Relaxed structures: GaTaO4

In GaTaO4, a fraction x of the Ta atoms was replaced by Nb. Every composition used one cell of 24 atoms with 4 of these sites, and the atoms and the lattice relaxed.

GaTaO4 (P2/c), relaxed in HSE06 (VASP):
{"group": "P2/c", "cell": {"a": 4.599, "b": 5.58, "c": 4.969, "beta": 90.36}, "sites": [["Ga", "2e", 0, 0.1621, 0.75], ["O", "4g", 0.2289, 0.1149, 0.4199], ["O", "4g", 0.2733, 0.386, 0.9198], ["Ta", "2f", 0.5, 0.3212, 0.25]]}

Ga4Ta3NbO16 (C2), relaxed in PBEsol (VASP):
{"group": "C2", "cell": {"a": 9.205, "b": 11.159, "c": 6.74, "beta": 132.52}, "sites": [["Ga", "2b", 0, 0.4555, 0.5], ["Ga", "2b", 0, 0.956, 0.5], ["Ga", "4c", 0.25, 0.2933, 0.9994], ["Nb", "2a", 0, 0.5334, 0], ["O", "4c", 0.029, 0.8184, 0.3292], ["O", "4c", 0.0296, 0.3183, 0.329], ["O", "4c", 0.0513, 0.5687, 0.3296], ["O", "4c", 0.0516, 0.0685, 0.3314], ["O", "4c", 0.1986, 0.1817, 0.1695], ["O", "4c", 0.1991, 0.6817, 0.1692], ["O", "4c", 0.2207, 0.4326, 0.1709], ["O", "4c", 0.2209, 0.9323, 0.1704], ["Ta", "2a", 0, 0.0363, 0], ["Ta", "4c", 0.2492, 0.714, 0.4975]]}

Ga4Ta3NbO16 (C2), relaxed in r2SCAN (VASP):
{"group": "C2", "cell": {"a": 9.211, "b": 11.168, "c": 6.744, "beta": 132.48}, "sites": [["Ga", "2a", 0, 0.206, 0], ["Ga", "2a", 0, 0.7056, 0], ["Ga", "4c", 0.2499, 0.0432, 0.5005], ["Nb", "2b", 0, 0.7825, 0.5], ["O", "4c", 0.0291, 0.0685, 0.8295], ["O", "4c", 0.0295, 0.5686, 0.8291], ["O", "4c", 0.0512, 0.8184, 0.8296], ["O", "4c", 0.0515, 0.3182, 0.8312], ["O", "4c", 0.1986, 0.432, 0.6696], ["O", "4c", 0.1994, 0.9322, 0.6697], ["O", "4c", 0.2208, 0.1821, 0.6701], ["O", "4c", 0.221, 0.6822, 0.6709], ["Ta", "2b", 0, 0.2857, 0.5], ["Ta", "4c", 0.2493, 0.9647, 0.9977]]}

Ga2TaNbO8 (P2), relaxed in HSE06 (VASP):
{"group": "P2", "cell": {"a": 4.601, "b": 5.577, "c": 4.956, "beta": 90.47}, "sites": [["Ga", "1a", 0, 0.8377, 0], ["Ga", "1b", 0, 0.1667, 0.5], ["Nb", "1d", 0.5, 0.6834, 0.5], ["O", "2e", 0.2292, 0.1136, 0.1705], ["O", "2e", 0.2293, 0.8831, 0.6698], ["O", "2e", 0.2727, 0.3854, 0.6704], ["O", "2e", 0.2742, 0.6133, 0.171], ["Ta", "1c", 0.5, 0.3214, 0]]}

Ga2TaNbO8 (P2), relaxed in PBEsol (VASP):
{"group": "P2", "cell": {"a": 4.605, "b": 5.577, "c": 4.962, "beta": 90.62}, "sites": [["Ga", "1a", 0, 0.8384, 0], ["Ga", "1b", 0, 0.1655, 0.5], ["Nb", "1d", 0.5, 0.6826, 0.5], ["O", "2e", 0.2289, 0.8843, 0.6707], ["O", "2e", 0.2297, 0.1127, 0.1712], ["O", "2e", 0.2715, 0.3863, 0.6696], ["O", "2e", 0.2728, 0.6125, 0.1699], ["Ta", "1c", 0.5, 0.3221, 0]]}

Ga4TaNb3O16 (C2), relaxed in PBEsol (VASP):
{"group": "C2", "cell": {"a": 9.215, "b": 11.151, "c": 6.726, "beta": 132.54}, "sites": [["Ga", "2a", 0, 0.0421, 0], ["Ga", "2a", 0, 0.5424, 0], ["Ga", "4c", 0.25, 0.7068, 0.4996], ["Nb", "2b", 0, 0.4666, 0.5], ["Nb", "4c", 0.2492, 0.2837, 0.9973], ["O", "4c", 0.0288, 0.1825, 0.8291], ["O", "4c", 0.0293, 0.6826, 0.8288], ["O", "4c", 0.0508, 0.4316, 0.829], ["O", "4c", 0.0512, 0.9318, 0.831], ["O", "4c", 0.1986, 0.8187, 0.6703], ["O", "4c", 0.199, 0.3186, 0.67], ["O", "4c", 0.2208, 0.5681, 0.6715], ["O", "4c", 0.221, 0.0684, 0.6711], ["Ta", "2b", 0, 0.9636, 0.5]]}

Ga4TaNb3O16 (C2), relaxed in r2SCAN (VASP):
{"group": "C2", "cell": {"a": 9.225, "b": 11.164, "c": 6.73, "beta": 132.49}, "sites": [["Ga", "2a", 0, 0.0421, 0], ["Ga", "2a", 0, 0.5424, 0], ["Ga", "4c", 0.2499, 0.2068, 0.5003], ["Nb", "2b", 0, 0.4677, 0.5], ["Nb", "4c", 0.2493, 0.2828, 0.9974], ["O", "4c", 0.0286, 0.1822, 0.8291], ["O", "4c", 0.029, 0.6821, 0.8286], ["O", "4c", 0.0505, 0.4319, 0.8286], ["O", "4c", 0.0509, 0.9321, 0.8305], ["O", "4c", 0.1986, 0.8184, 0.6702], ["O", "4c", 0.1994, 0.3183, 0.6704], ["O", "4c", 0.2209, 0.0686, 0.671], ["O", "4c", 0.2211, 0.5685, 0.6717], ["Ta", "2b", 0, 0.9643, 0.5]]}
